Relaxed structures from a DFT study of interstitial Si near the interface of SiO2 on Si3N4

They can include metastable forms and reference structures, such as a clean host or a free molecule. Learned potentials proposed many of the starting structures, and made any amorphous part.

A periodic cell (H11N81O75Si98, charge +4), relaxed in r2SCAN:
265
Lattice="11.3 0 0 0 11.3 0 0.0291 0.0511 25.4063" pbc="T T T"
O 6.065 10.18 0.075
Si 6.773 8.694 0.187
O 10.472 10.618 0.247
O 9.07 5.723 0.348
N 10.598 7.898 0.322
Si 3.089 9.645 0.276
N 1.56 6.371 0.387
Si 9.546 2.311 0.709
N 4.089 8.345 0.814
O 4.949 5.956 0.855
N 1.564 9.232 0.856
Si 2.039 1.214 1.023
Si 6.108 4.844 1.113
N 3.447 11.231 1.11
O 10.787 3.266 1.203
Si 5.356 10.99 1.231
N 8.126 3.053 1.282
Si 9.893 6.703 1.279
Si 3.495 3.824 1.381
N 6.15 1.065 1.626
N 9.244 0.896 1.818
O 2.816 2.401 1.771
N 5.1 3.583 1.835
N 6.583 8.026 1.8
Si 10.611 11.131 1.795
Si 1.501 6.16 2.043
N 0.763 0.801 2.112
Si 7.702 1.551 2.079
N 2.574 4.885 2.34
Si 4.975 8.398 2.325
N 11.042 5.688 2.438
N 7.114 5.33 2.467
Si 1.242 9.216 2.563
Si 10.851 3.937 2.666
N 9.11 7.258 2.733
N 5.065 10.068 2.678
Si 5.467 2.173 2.798
Si 7.92 3.856 2.8
N 10.93 9.786 2.813
Si 7.389 7.009 2.927
N 1.542 7.582 3.036
H 10.194 9.108 2.976
Si 3.7 10.997 3.036
N 7.038 2.49 3.481
H 3.834 6.736 3.474
N 0.78 3.268 3.63
N 9.46 3.764 3.644
N 2.335 10.132 3.583
N 4.305 1.214 3.727
N 4.482 7.481 3.701
Si 0.724 1.544 3.752
Si 2.195 4.178 3.843
Si 10.04 6.417 3.901
H 9.695 1.634 3.983
N 10.472 1.123 4.37
N 6.96 7.419 4.607
N 2.17 5.588 4.736
Si 1.542 7.123 4.697
N 1.93 1.1 4.912
N 3.337 3.517 4.93
N 8.796 5.72 4.947
Si 3.471 1.868 5.148
N 11.189 6.885 5.07
H 7.587 2.644 5.201
Si 5.341 7.25 5.185
Si 1.889 10.681 5.189
Si 9.202 4.145 5.362
Si 10.291 0.247 5.781
N 0.341 10.34 5.779
Si 3.297 4.994 5.853
N 4.849 5.699 5.934
Si 7.957 6.862 5.897
N 8.17 2.974 6
N 2.315 7.737 6.065
N 3.145 10.222 6.277
N 8.907 10.679 6.335
H 5.582 10.789 6.438
H 0.012 4.462 6.511
N 5.204 8.328 6.574
N 4.125 1.624 6.724
N 10.361 4.787 6.742
Si 10.675 6.699 6.715
N 9.289 7.641 6.662
Si 3.548 8.636 6.848
Si 4.312 11.237 7.006
N 10.765 0.964 7.25
Si 9.229 9.201 7.24
N 2.371 5.177 7.336
N 7.022 6.513 7.305
Si 5.758 5.313 7.38
Si 2.05 6.843 7.549
Si 0.34 10.733 7.462
Si 7.461 2.627 7.558
N 6.022 3.6 7.609
Si 7.919 11.039 7.776
N 6.775 1.018 7.899
Si 6.397 8.144 7.896
N 7.624 9.316 7.911
Si 4.635 2.624 8.132
N 0.427 7.075 8.063
N 1.623 0.284 8.201
N 10.679 9.517 8.168
N 0.547 3.287 8.267
Si 0.516 1.583 8.419
Si 10.258 3.937 8.35
N 3.231 7.732 8.359
N 8.939 2.879 8.518
Si 1.962 4.164 8.647
N 4.225 10.883 8.712
N 4.904 5.572 8.823
N 3.206 3.131 8.946
N 8.841 0.046 9.186
Si 0.291 8.542 9.187
Si 5.653 0.437 9.273
Si 4.353 7.032 9.49
N 5.677 8.138 9.49
Si 2.595 10.97 9.462
Si 9.393 1.601 9.649
H 5.319 5.004 9.556
N 5.07 1.923 9.722
N 10.204 4.963 9.738
N 1.709 9.477 9.816
N 11.092 1.391 9.981
H 9.275 5.121 10.116
N 1.694 4.944 10.215
N 6.472 10.713 10.304
Si 3.54 2.301 10.476
N 2.408 0.965 10.711
Si 8.042 11.285 10.704
Si 0.167 5.301 10.78
N 11.061 8.28 10.79
Si 5.911 9.171 10.862
N 8.44 1.69 11.038
N 3.92 6.49 11.064
H 8.823 6.866 11.172
Si 0.631 0.828 11.395
Si 3.013 5.043 11.422
Si 1.212 9.086 11.431
N 3.665 3.472 11.749
Si 9.998 7.415 11.858
O 7.115 8.784 11.902
N 4.505 9.17 11.91
N 11.127 6.061 12.214
N 0.9 10.563 12.217
N 8.736 10.812 12.214
Si 3.825 7.639 12.366
N 2.062 7.938 12.419
Si 9.105 1.217 12.54
N 10.823 1.603 12.6
O 2.29 5.375 12.84
O 5.592 4.758 12.945
Si 7.484 9.966 13.014
N 6.123 11.08 13.034
Si 1.239 6.574 13.124
Si 4.55 3.538 13.319
N 9.65 8.211 13.308
Si 4.644 10.254 13.329
H 10.219 9.031 13.495
O 3.249 11.077 13.455
O 5.436 2.24 13.589
O 8.071 1.653 13.723
N 4.674 7.06 13.794
Si 1.698 10.677 13.766
Si 6.043 5.967 13.94
O 7.487 6.772 13.866
Si 6.534 1.154 13.991
Si 0.163 1.87 14.158
O 1.255 3.049 14.201
Si 8.444 7.95 14.533
O 0.928 0.51 14.574
O 3.636 3.725 14.672
O 0.952 6.839 14.674
O 1.551 9.374 14.676
N 7.62 9.462 14.654
N 4.892 9.562 14.9
O 10.294 2.163 15.203
O 6.242 5.151 15.33
Si 4.573 7.94 15.295
O 6.413 0.539 15.494
Si 2.282 3.243 15.47
Si 1.604 8.038 15.576
Si 6.324 10.2 15.659
O 3.128 7.68 15.946
O 9.17 7.718 15.944
O 2.446 1.803 16.247
O 5.727 7.404 16.321
O 1.558 4.303 16.501
Si 6.379 5.952 16.733
Si 10.251 1.954 16.808
O 10.56 5.75 16.838
O 0.831 8.242 16.953
O 8.75 1.514 17.136
O 0.097 0.914 17.246
Si 9.351 6.743 17.228
O 7.876 6.057 17.334
O 6.17 9.948 17.255
Si 1.701 0.865 17.404
Si 0.235 4.609 17.44
O 1.995 10.548 17.539
O 10.59 3.318 17.57
O 5.487 5.142 17.768
Si 1.224 9.253 18.173
O 4.653 2.798 18.412
Si 7.963 1.776 18.516
O 7.267 3.238 18.548
O 9.708 7.473 18.641
Si 5.822 10.762 18.626
O 6.833 0.685 18.721
Si 5.798 3.897 18.74
O 4.368 0.154 18.757
O 2.246 1.575 18.757
O 11.09 9.712 18.777
O 0.614 5.033 18.944
Si 3.815 1.628 19.157
O 2.077 8.367 19.261
Si 9.976 8.804 19.529
O 9.043 1.505 19.685
O 8.545 9.507 19.771
O 6.01 9.814 19.936
O 5.743 4.566 20.209
O 3.828 6.488 20.238
Si 0.748 4.903 20.541
Si 2.502 7.399 20.502
O 3.911 2.04 20.724
O 1.822 3.726 20.817
Si 7.353 9.802 20.837
O 1.32 6.371 20.991
O 10.603 8.671 21.041
Si 4.823 5.532 21.108
Si 8.964 0.942 21.191
O 10.67 4.462 21.348
O 7.679 11.272 21.488
O 10.263 11.332 21.515
Si 3.132 3.165 21.571
O 2.907 8.384 21.754
O 3.985 4.474 22.026
O 5.757 6.452 22.048
O 7.23 8.68 22.016
O 8.966 2.316 22.056
Si 10.822 9.928 22.055
O 1.095 10.219 22.356
Si 10.038 3.453 22.471
O 2.666 2.392 22.911
Si 6.773 7.379 22.862
Si 2.159 9.161 22.925
O 11.246 2.576 23.122
O 8.076 6.512 23.338
O 10.064 9.472 23.422
O 9.254 4.241 23.678
Si 1.387 2.833 23.754
O 1.38 4.51 23.847
O 1.261 8.093 23.782
O 3.554 6.513 24.09
O 3.151 9.828 24.066
Si 8.295 5.307 24.392
N 6.042 7.788 24.388
Si 2.445 5.432 24.636
H 9.733 1.895 24.756
O 1.498 1.808 25.044
O 6.871 4.813 25.048
Si 9.866 9.336 24.988
Si 4.652 7.141 25.122
O 3.337 4.214 25.25
Si 0.964 7.943 25.339
O 8.336 9.056 25.343

A periodic cell (H11N81O75Si98, charge +3, net moment 1 μB), relaxed in r2SCAN:
265
Lattice="11.3 0 0 0 11.3 0 0.0291 0.0511 25.4063" pbc="T T T"
O 6.087 10.19 0.073
Si 6.769 8.691 0.191
O 10.459 10.59 0.245
O 9.04 5.718 0.287
N 10.604 7.867 0.306
Si 3.082 9.654 0.283
N 1.66 6.423 0.375
Si 9.547 2.255 0.669
O 4.922 5.969 0.832
N 4.095 8.367 0.81
N 1.559 9.236 0.868
Si 2.022 1.2 1.014
O 10.838 3.143 1.123
Si 6.063 4.845 1.082
N 3.446 11.239 1.1
Si 9.915 6.635 1.245
Si 5.365 10.997 1.227
N 8.173 3.053 1.262
Si 3.471 3.82 1.38
N 6.161 1.074 1.622
O 2.789 2.397 1.745
N 9.243 0.873 1.825
N 5.082 3.572 1.808
N 6.574 8.035 1.803
Si 10.61 11.094 1.793
Si 1.506 6.165 2.023
N 0.753 0.776 2.112
Si 7.711 1.568 2.064
N 11.106 5.62 2.204
Si 4.967 8.412 2.338
N 2.583 4.889 2.35
N 7.05 5.323 2.424
Si 10.955 3.921 2.527
Si 1.238 9.191 2.581
N 9.084 7.066 2.706
N 5.069 10.089 2.673
Si 5.479 2.191 2.785
Si 7.93 3.905 2.753
N 10.917 9.76 2.819
Si 7.36 6.988 2.918
H 10.208 9.062 3.02
Si 3.7 11.016 3.024
N 1.495 7.563 3.071
N 7.073 2.526 3.443
H 3.69 6.868 3.538
N 0.816 3.262 3.575
N 9.534 4.057 3.555
N 2.344 10.135 3.563
N 4.306 1.246 3.712
N 4.454 7.508 3.713
Si 0.729 1.543 3.751
Si 9.828 5.975 3.81
H 9.669 1.419 3.867
Si 2.208 4.206 3.875
N 10.478 1.162 4.409
N 6.929 7.444 4.593
N 2.234 5.637 4.744
Si 1.357 7.043 4.736
N 1.936 1.09 4.91
N 11.046 6.49 4.871
N 3.284 3.519 5.016
N 8.519 5.562 4.976
Si 3.477 1.865 5.161
H 7.566 2.459 5.172
Si 5.32 7.247 5.191
Si 1.9 10.662 5.171
Si 9.104 4.067 5.477
N 0.351 10.319 5.737
Si 10.305 0.204 5.787
Si 3.259 5.028 5.925
Si 7.906 6.832 5.897
N 8.18 2.736 5.956
N 4.83 5.686 5.961
N 1.975 7.752 6.193
N 3.127 10.165 6.267
N 8.963 10.583 6.356
H 5.59 10.718 6.428
Si 10.58 6.35 6.514
N 9.338 7.536 6.556
N 5.127 8.301 6.58
N 4.165 1.558 6.706
N 10.085 4.668 6.771
Si 3.428 8.544 6.842
Si 4.323 11.159 7
H 0.693 3.289 7.068
Si 9.301 9.062 7.219
N 10.791 0.878 7.266
N 6.984 6.522 7.318
N 2.291 5.207 7.384
Si 5.761 5.287 7.394
Si 0.393 10.635 7.434
Si 7.477 2.522 7.537
N 6.064 3.559 7.586
Si 1.808 6.845 7.737
Si 7.985 10.936 7.804
N 6.818 0.918 7.91
Si 6.364 8.117 7.9
N 7.676 9.215 7.909
Si 4.686 2.572 8.101
N 0.586 3.223 8.084
N 10.813 9.343 8.114
N 1.648 0.219 8.204
Si 10.158 3.932 8.304
N 3.177 7.707 8.343
Si 0.527 1.48 8.433
N 8.932 2.778 8.512
Si 2.039 4.152 8.681
N 4.248 10.876 8.721
N 4.887 5.548 8.828
N 3.259 3.082 8.891
N 0.631 6.986 9.04
N 8.915 11.261 9.217
Si 5.691 0.405 9.272
Si 0.32 8.651 9.437
Si 4.304 7.022 9.473
N 5.639 8.131 9.496
Si 2.638 10.989 9.499
H 5.304 5.004 9.58
Si 9.412 1.555 9.654
N 5.126 1.907 9.713
N 10.25 4.884 9.686
N 11.131 1.452 9.992
N 1.765 9.569 9.951
N 1.709 4.8 10.213
H 9.483 4.74 10.332
Si 0.287 5.774 10.299
N 6.505 10.678 10.309
Si 3.599 2.321 10.462
N 2.444 1.026 10.697
Si 8.081 11.228 10.724
Si 5.905 9.155 10.872
N 8.459 1.642 11.038
N 10.964 8.724 10.997
N 3.862 6.499 11.054
H 8.856 7.091 11.07
Si 0.682 0.925 11.432
Si 2.959 5.025 11.414
Si 1.237 9.252 11.568
N 3.696 3.486 11.746
Si 10.006 7.577 11.845
N 11.2 6.274 11.905
O 7.099 8.773 11.934
N 4.502 9.193 11.925
N 0.989 10.739 12.32
N 8.74 10.796 12.261
Si 3.807 7.653 12.355
N 2.083 8.028 12.461
Si 9.108 1.208 12.556
N 10.814 1.647 12.626
O 2.25 5.417 12.823
O 5.624 4.753 12.945
Si 1.191 6.631 13.005
Si 7.477 9.955 13.041
N 6.125 11.08 13.054
Si 4.564 3.548 13.311
Si 4.642 10.266 13.346
N 9.634 8.187 13.386
O 5.441 2.248 13.613
H 10.23 8.972 13.632
O 3.294 11.156 13.553
O 8.071 1.652 13.737
N 4.68 7.059 13.774
Si 6.036 5.966 13.942
O 7.478 6.763 13.909
Si 1.733 10.789 13.865
Si 6.533 1.153 14.007
Si 0.147 1.932 14.18
O 1.257 3.092 14.206
O 0.851 6.897 14.565
Si 8.421 7.944 14.574
O 0.915 0.591 14.672
O 3.641 3.748 14.666
O 1.534 9.447 14.71
N 7.592 9.454 14.685
N 4.869 9.551 14.913
O 10.287 2.251 15.229
O 6.208 5.149 15.34
Si 4.54 7.924 15.274
O 6.399 0.533 15.511
Si 2.283 3.285 15.47
Si 1.551 8.041 15.504
Si 6.298 10.192 15.669
O 3.071 7.642 15.863
O 9.116 7.745 16.009
O 2.441 1.859 16.284
O 5.664 7.394 16.342
O 1.546 4.346 16.499
Si 6.335 5.95 16.74
Si 10.239 1.998 16.825
O 10.519 5.754 16.843
O 0.816 8.232 16.913
O 8.732 1.559 17.13
O 0.071 0.942 17.265
Si 9.307 6.736 17.256
O 6.142 9.939 17.267
Si 1.677 0.887 17.404
Si 0.226 4.64 17.443
O 7.83 6.05 17.358
O 1.961 10.563 17.52
O 10.597 3.34 17.619
O 5.446 5.131 17.773
Si 1.198 9.248 18.129
O 4.634 2.788 18.422
Si 7.942 1.781 18.512
O 7.243 3.24 18.574
Si 5.804 10.76 18.63
O 6.816 0.685 18.708
Si 5.77 3.896 18.749
O 9.68 7.443 18.679
O 11.06 9.693 18.74
O 4.35 0.149 18.779
O 2.224 1.562 18.777
O 0.615 5.085 18.94
Si 3.793 1.623 19.169
O 2.048 8.373 19.236
Si 9.965 8.795 19.527
O 9.031 1.49 19.667
O 8.539 9.509 19.774
O 6 9.818 19.944
O 5.713 4.576 20.214
O 3.796 6.501 20.22
Si 0.735 4.926 20.536
Si 2.475 7.42 20.488
O 3.892 2.05 20.732
O 1.807 3.744 20.802
Si 7.346 9.805 20.838
O 1.303 6.392 21.002
O 10.611 8.68 21.032
Si 4.791 5.554 21.099
Si 8.96 0.938 21.175
O 10.659 4.471 21.336
O 7.671 11.276 21.484
O 10.257 11.33 21.505
Si 3.111 3.182 21.568
O 2.887 8.412 21.734
O 8.967 2.313 22.03
O 3.958 4.496 22.022
O 5.719 6.491 22.023
O 7.226 8.688 22.019
Si 10.817 9.931 22.055
O 1.086 10.239 22.36
Si 10.028 3.456 22.456
O 2.648 2.413 22.907
Si 6.751 7.386 22.853
Si 2.151 9.176 22.923
O 11.236 2.595 23.125
O 8.036 6.483 23.296
O 10.053 9.468 23.414
O 9.216 4.223 23.649
Si 1.376 2.844 23.765
O 1.251 8.111 23.774
O 1.374 4.523 23.865
O 3.578 6.516 24.045
O 3.142 9.835 24.069
Si 8.255 5.288 24.363
N 6.036 7.798 24.382
Si 2.469 5.447 24.623
H 9.659 1.815 24.715
O 1.491 1.779 25.023
O 6.832 4.784 25.02
Si 9.866 9.3 24.983
Si 4.638 7.16 25.109
O 3.339 4.217 25.243
Si 0.976 7.949 25.338
O 8.335 9.024 25.333

A periodic cell (H11N81O75Si98, charge +3, net moment 1 μB), relaxed in r2SCAN:
265
Lattice="11.3 0 0 0 11.3 0 0.0291 0.0511 25.4063" pbc="T T T"
O 6.059 10.188 0.063
Si 6.743 8.692 0.18
O 10.443 10.581 0.249
O 9.02 5.702 0.267
N 10.58 7.862 0.29
Si 3.056 9.652 0.289
N 1.639 6.424 0.392
Si 9.533 2.237 0.653
O 4.898 5.966 0.822
N 4.07 8.364 0.807
N 1.536 9.229 0.88
Si 1.998 1.2 1.018
O 10.819 3.136 1.104
Si 6.031 4.835 1.063
N 3.422 11.238 1.1
N 8.15 3.036 1.226
Si 9.889 6.628 1.22
Si 5.337 10.993 1.218
Si 3.437 3.823 1.399
N 6.135 1.07 1.605
N 9.224 0.865 1.819
O 2.759 2.397 1.753
N 5.054 3.568 1.8
N 6.545 8.031 1.789
Si 10.592 11.086 1.799
Si 7.688 1.557 2.043
Si 1.484 6.167 2.042
N 0.731 0.771 2.115
N 11.077 5.615 2.194
Si 4.943 8.411 2.333
N 2.561 4.895 2.379
N 7.029 5.31 2.397
Si 10.936 3.908 2.511
Si 1.22 9.185 2.596
Si 7.91 3.891 2.713
N 9.055 7.061 2.675
N 5.048 10.086 2.667
Si 5.458 2.187 2.772
N 10.898 9.751 2.825
Si 7.335 6.973 2.884
H 10.188 9.058 3.037
Si 3.682 11.018 3.026
N 1.482 7.559 3.099
N 7.054 2.522 3.414
N 9.504 4.043 3.522
H 3.607 6.921 3.534
N 0.792 3.258 3.567
N 2.33 10.132 3.568
N 4.292 1.247 3.71
N 4.417 7.501 3.703
Si 0.711 1.543 3.759
Si 9.819 5.967 3.76
H 9.651 1.392 3.878
Si 2.174 4.208 3.904
N 10.466 1.142 4.413
N 6.881 7.418 4.554
N 2.191 5.629 4.789
N 11.017 6.495 4.831
Si 1.331 7.044 4.777
N 1.927 1.089 4.906
N 3.266 3.522 5.028
N 8.525 5.562 4.96
Si 3.463 1.87 5.164
H 7.502 2.405 5.18
Si 5.285 7.208 5.166
Si 1.893 10.669 5.177
Si 9.065 4.019 5.433
Si 10.308 0.194 5.8
N 0.356 10.304 5.755
N 8.142 2.697 5.93
Si 7.861 6.834 5.851
Si 3.223 5.017 5.964
N 4.808 5.677 5.969
N 1.988 7.74 6.248
N 3.15 10.179 6.248
Si 10.399 6.26 6.394
N 8.963 10.564 6.354
H 5.607 10.684 6.443
N 9.279 7.551 6.481
N 5.121 8.274 6.577
N 4.187 1.56 6.694
N 10.035 4.595 6.706
Si 3.426 8.575 6.834
Si 4.342 11.171 6.998
Si 9.308 9.044 7.209
N 10.773 0.843 7.288
N 6.974 6.519 7.295
H 0.122 6.557 7.345
Si 5.765 5.274 7.395
Si 7.51 2.521 7.547
N 2.34 5.225 7.453
Si 0.385 10.632 7.459
N 6.082 3.557 7.59
Si 1.893 6.844 7.82
Si 7.996 10.927 7.802
N 6.832 0.911 7.914
Si 6.391 8.102 7.913
N 7.683 9.207 7.913
Si 4.695 2.579 8.102
N 10.826 9.299 8.123
N 1.657 0.227 8.189
N 0.585 3.206 8.174
Si 10.276 3.883 8.246
Si 0.542 1.532 8.4
N 3.257 7.76 8.371
N 8.976 2.766 8.497
Si 1.968 4.076 8.665
N 4.266 10.885 8.717
N 4.925 5.554 8.84
N 3.276 3.091 8.891
N 0.828 7.033 9.189
N 8.914 11.241 9.217
Si 5.708 0.412 9.274
Si 4.361 7.016 9.506
N 5.69 8.121 9.516
Si 0.364 8.652 9.455
Si 2.655 11.029 9.483
Si 9.438 1.54 9.64
H 5.304 4.973 9.582
N 10.279 4.975 9.562
N 5.147 1.913 9.714
N 11.137 1.349 9.983
H 9.392 5.053 10.042
N 1.81 9.589 9.957
N 1.714 4.761 10.233
Si 0.32 5.765 10.295
N 6.51 10.684 10.324
Si 3.615 2.336 10.453
N 2.466 1.036 10.699
Si 8.092 11.228 10.725
Si 5.931 9.159 10.88
N 8.472 1.634 11.027
N 11.01 8.748 11.024
N 3.886 6.49 11.067
H 8.883 7.142 11.061
Si 0.693 0.922 11.412
Si 2.956 5.011 11.405
Si 1.291 9.257 11.582
N 3.719 3.488 11.752
N 11.211 6.289 11.905
Si 10.033 7.596 11.855
O 7.117 8.771 11.948
N 4.524 9.184 11.933
N 1.036 10.746 12.325
N 8.756 10.795 12.264
Si 3.831 7.642 12.363
Si 9.124 1.213 12.544
N 2.115 8.027 12.478
N 10.83 1.637 12.624
O 2.268 5.42 12.828
O 5.65 4.748 12.956
Si 1.206 6.63 13.005
Si 7.498 9.957 13.045
N 6.142 11.077 13.064
Si 4.578 3.547 13.309
Si 4.662 10.261 13.343
N 9.653 8.197 13.401
O 5.453 2.245 13.62
O 3.321 11.15 13.584
O 8.087 1.653 13.73
H 10.256 8.973 13.659
N 4.711 7.056 13.786
O 7.501 6.762 13.915
Si 1.754 10.796 13.88
Si 6.552 1.158 14.007
Si 6.066 5.955 13.951
Si 0.159 1.933 14.174
O 1.272 3.09 14.205
O 0.864 6.902 14.565
Si 8.44 7.942 14.584
O 0.925 0.593 14.679
O 3.656 3.748 14.669
N 7.601 9.45 14.693
O 1.545 9.451 14.719
N 4.899 9.537 14.912
O 10.298 2.256 15.223
Si 4.558 7.91 15.288
O 6.237 5.147 15.351
O 6.416 0.535 15.514
Si 2.296 3.284 15.468
Si 1.561 8.043 15.507
Si 6.319 10.198 15.678
O 3.084 7.647 15.865
O 9.123 7.746 16.023
O 2.449 1.859 16.287
O 5.677 7.387 16.359
O 1.558 4.346 16.497
Si 10.244 2.002 16.818
O 10.531 5.754 16.838
Si 6.352 5.943 16.754
O 0.825 8.23 16.915
O 8.732 1.57 17.119
O 0.071 0.942 17.262
Si 9.322 6.73 17.265
O 6.14 9.94 17.271
Si 1.677 0.888 17.404
Si 0.238 4.639 17.44
O 7.845 6.044 17.373
O 1.961 10.564 17.522
O 10.606 3.341 17.615
O 5.453 5.124 17.777
Si 1.197 9.25 18.133
O 4.634 2.785 18.43
Si 7.945 1.78 18.505
O 7.244 3.238 18.582
Si 5.802 10.763 18.634
O 6.817 0.685 18.698
O 9.695 7.434 18.688
O 11.056 9.692 18.738
O 4.348 0.15 18.784
O 2.22 1.563 18.779
Si 5.771 3.891 18.758
O 0.622 5.085 18.937
Si 3.787 1.623 19.176
O 2.044 8.376 19.242
Si 9.967 8.791 19.531
O 9.037 1.477 19.653
O 8.535 9.495 19.772
O 5.998 9.817 19.943
O 5.708 4.575 20.219
O 3.782 6.495 20.216
Si 0.729 4.925 20.535
Si 2.466 7.418 20.492
O 3.882 2.047 20.739
O 1.799 3.741 20.804
Si 7.345 9.799 20.837
O 1.291 6.391 21.003
O 10.612 8.679 21.034
Si 4.778 5.551 21.098
Si 8.96 0.932 21.164
O 10.649 4.469 21.326
O 7.672 11.272 21.475
O 10.258 11.329 21.496
Si 3.1 3.181 21.574
O 2.877 8.406 21.741
O 8.96 2.311 22.011
O 3.949 4.494 22.023
O 5.699 6.497 22.015
O 7.217 8.687 22.019
Si 10.812 9.932 22.057
Si 10.016 3.454 22.445
O 1.079 10.237 22.364
Si 6.732 7.386 22.849
O 2.635 2.417 22.916
Si 2.139 9.17 22.929
O 11.223 2.596 23.119
O 8.014 6.478 23.288
O 10.036 9.476 23.409
O 9.191 4.215 23.63
Si 1.359 2.847 23.77
O 1.237 8.108 23.781
O 1.35 4.526 23.867
O 3.548 6.512 24.045
O 3.124 9.835 24.075
Si 8.229 5.277 24.348
N 6.01 7.797 24.374
Si 2.44 5.449 24.635
H 9.655 1.792 24.703
O 1.471 1.778 25.024
O 6.802 4.776 25.001
Si 9.844 9.3 24.977
Si 4.613 7.16 25.104
O 3.3 4.219 25.262
Si 0.956 7.948 25.345
O 8.311 9.023 25.321
